Relaxed structures: In0.125Ga0.875N/In0.25Ga0.75N on In0.25Ga0.75N(0001)

Each layer is strained to the substrate's lattice, and an alloy is one quasirandom cell.

Bulk In0.125Ga0.875N, strained in its (0001) plane (In0.125Ga0.875N), relaxed in r2SCAN+rVV10:
{"group": "Cm", "cell": {"a": 11.335, "b": 6.544, "c": 10.422, "beta": 90.0}, "sites": [["Ga", "2a", 0.1648, 0.5, 0.1293], ["Ga", "2a", 0.1654, 0, 0.6281], ["Ga", "2a", 0.1674, 0, 0.1257], ["Ga", "2a", 0.333, 0, 0.377], ["Ga", "2a", 0.3343, 0, 0.8763], ["Ga", "2a", 0.3351, 0.5, 0.3722], ["Ga", "4b", 0.0818, 0.2491, 0.8803], ["Ga", "4b", 0.0835, 0.2471, 0.3724], ["Ga", "4b", 0.4172, 0.2461, 0.1291], ["Ga", "4b", 0.4178, 0.2499, 0.6231], ["In", "2a", 0.1642, 0.5, 0.6231], ["In", "2a", 0.3347, 0.5, 0.8799], ["N", "2a", 0.1565, 0.5, 0.9411], ["N", "2a", 0.1666, 0, 0.4379], ["N", "2a", 0.1667, 0.5, 0.4188], ["N", "2a", 0.1676, 0, 0.9373], ["N", "2a", 0.3322, 0, 0.1893], ["N", "2a", 0.3336, 0, 0.6855], ["N", "2a", 0.3342, 0.5, 0.1829], ["N", "2a", 0.3429, 0.5, 0.6763], ["N", "4b", 0.0778, 0.2352, 0.6924], ["N", "4b", 0.0835, 0.2472, 0.1854], ["N", "4b", 0.4177, 0.2492, 0.4338], ["N", "4b", 0.421, 0.2331, 0.9432]]}

A superlattice of the two layers (38 Ga, 10 In and 48 N atoms), relaxed in r2SCAN:
96
Lattice="6.544 0 0 -3.272 5.6673 0 0 0 31.5985" pbc="T T T"
N 1.747 0.872 0.564
N 4.779 0.871 0.558
N 3.263 3.765 0.593
N -0.009 3.883 0.785
In -0.01 1.826 1.248
Ga 3.264 1.873 1.259
Ga -1.672 4.736 1.277
Ga 1.653 4.737 1.277
N -1.755 4.792 3.223
N 1.744 4.792 3.222
N 3.267 1.888 3.257
N -0.005 1.774 3.371
Ga 1.632 0.937 3.931
Ga 4.903 0.936 3.932
In -0.006 3.806 3.895
Ga 3.267 3.787 3.892
N 1.641 0.937 5.897
N 4.899 0.937 5.897
N 3.27 3.776 5.864
N -0.002 3.779 6.032
Ga -0.001 1.875 6.531
Ga 3.27 1.893 6.494
Ga -1.651 4.722 6.529
Ga 1.649 4.722 6.529
N 3.273 1.901 8.445
N 0.001 1.883 8.501
N -1.65 4.723 8.476
N 1.652 4.723 8.475
Ga 1.659 0.941 9.065
Ga 4.888 0.941 9.064
Ga 0.002 3.799 9.064
Ga 3.273 3.774 9.09
N 1.745 0.9 11.001
N 4.808 0.899 11
N 3.276 3.773 11.046
N 0.004 3.893 11.023
Ga -1.641 4.739 11.647
Ga 1.65 4.74 11.647
In 0.004 1.878 11.682
Ga 3.278 1.887 11.676
N -1.732 4.783 13.599
N 1.749 4.786 13.599
N 3.282 1.903 13.652
N 0.008 1.79 13.818
Ga 1.674 0.93 14.304
Ga 4.889 0.929 14.314
In 0.01 3.837 14.335
Ga 3.28 3.793 14.294
N 1.77 0.882 16.244
N 4.799 0.881 16.261
N 3.281 3.775 16.294
N 0.013 3.896 16.46
In 0.017 1.842 16.925
Ga 3.279 1.878 16.96
Ga -1.643 4.748 16.959
Ga 1.666 4.744 16.979
N -1.726 4.803 18.897
N 1.746 4.791 18.931
N 0.022 1.79 19.039
N 3.275 1.889 18.967
Ga 1.626 0.931 19.638
Ga 4.937 0.954 19.605
In -0.007 3.803 19.624
Ga 3.299 3.804 19.562
N 5.01 1.001 21.541
N 3.388 3.842 21.501
N 1.547 0.883 21.614
N -0.09 3.726 21.766
Ga -0.005 1.871 22.314
In 3.277 1.901 22.286
Ga -1.653 4.722 22.313
In 1.674 4.73 22.329
N -0.01 1.876 24.326
N -1.662 4.719 24.3
N 3.267 1.898 24.425
N 1.642 4.719 24.462
Ga 1.635 0.928 24.952
Ga 4.892 0.945 24.993
Ga -0.023 3.786 24.95
Ga 3.278 3.777 25.015
N 1.722 0.886 26.894
N 4.805 0.9 26.924
N -0.019 3.883 26.915
N 3.271 3.77 26.965
Ga 1.633 4.731 27.544
In -0.001 1.877 27.603
Ga 3.26 1.878 27.574
Ga -1.653 4.733 27.563
N -1.746 4.776 29.512
N 1.726 4.773 29.501
N 3.258 1.892 29.554
N -0.009 1.783 29.733
Ga 1.654 0.921 30.221
Ga 4.868 0.919 30.211
Ga 3.261 3.783 30.193
In -0.009 3.829 30.256

A superlattice of the two layers (38 Ga, 10 In and 48 N atoms), relaxed in r2SCAN:
96
Lattice="6.544 0 0 -3.272 5.6673 0 0 0 31.5985" pbc="T T T"
N -0.02 1.741 0.596
N -1.77 4.771 0.607
N 3.26 1.879 0.816
N 1.721 4.768 0.787
Ga 1.594 0.919 1.33
In -0.046 3.744 1.3
Ga 4.919 0.935 1.375
Ga 3.27 3.785 1.377
N 1.617 0.935 3.305
N 4.916 0.948 3.335
N 3.279 3.78 3.328
N -0.01 3.768 3.444
Ga 3.265 1.887 3.909
Ga 1.643 4.722 3.945
Ga -0.001 1.877 3.985
Ga -1.649 4.724 3.965
N 0.001 1.884 5.945
N 3.267 1.896 5.863
N -1.649 4.724 5.908
N 1.647 4.722 5.895
Ga 1.661 0.939 6.499
Ga 4.88 0.937 6.489
Ga 0.001 3.803 6.499
Ga 3.269 3.772 6.513
N 1.746 0.897 8.43
N 4.8 0.896 8.423
N 3.273 3.771 8.475
N 0.002 3.897 8.452
In 0 1.876 9.085
Ga 3.275 1.882 9.11
Ga -1.641 4.74 9.081
Ga 1.646 4.741 9.081
N -1.728 4.785 11.034
N 1.74 4.787 11.034
N 3.279 1.892 11.089
N 0.004 1.785 11.204
Ga 1.651 0.938 11.739
Ga 4.905 0.937 11.747
Ga 3.277 3.79 11.704
In 0.007 3.811 11.762
N 1.664 0.941 13.696
N 4.9 0.939 13.711
N 3.28 3.772 13.683
N 0.012 3.782 13.896
Ga 0.015 1.85 14.322
Ga 3.277 1.888 14.346
Ga -1.654 4.742 14.343
Ga 1.675 4.736 14.36
N 0.02 1.77 16.253
N 3.274 1.887 16.331
N -1.723 4.79 16.266
N 1.744 4.778 16.299
Ga 4.946 0.952 16.918
In -0.006 3.766 16.94
Ga 3.3 3.799 16.92
Ga 1.616 0.931 16.953
N 3.39 3.842 18.848
N 1.543 0.891 18.93
N 5.027 1.012 18.854
N -0.086 3.724 19.083
Ga 0.001 1.876 19.65
In 3.284 1.896 19.604
Ga -1.648 4.727 19.633
In 1.673 4.738 19.645
N -1.655 4.724 21.618
N -0.004 1.881 21.654
N 3.276 1.903 21.742
N 1.651 4.725 21.777
Ga 1.647 0.932 22.267
Ga 4.895 0.946 22.316
Ga -0.015 3.796 22.266
Ga 3.284 3.782 22.34
N 1.737 0.891 24.203
N 4.809 0.903 24.247
N -0.01 3.896 24.224
N 3.277 3.775 24.298
In 0.012 1.889 24.884
Ga 3.264 1.876 24.908
Ga -1.637 4.744 24.88
Ga 1.633 4.738 24.879
N -1.72 4.789 26.824
N 1.714 4.775 26.845
N 3.259 1.882 26.899
N 0.01 1.795 26.99
Ga 4.913 0.943 27.52
Ga 3.284 3.795 27.475
Ga 1.624 0.925 27.56
In -0.019 3.801 27.607
N 3.375 3.822 29.42
N 1.552 0.879 29.528
N 4.983 0.996 29.454
N -0.1 3.719 29.751
Ga -0.014 1.832 30.218
Ga -1.685 4.73 30.239
In 3.268 1.893 30.256
In 1.682 4.736 30.262
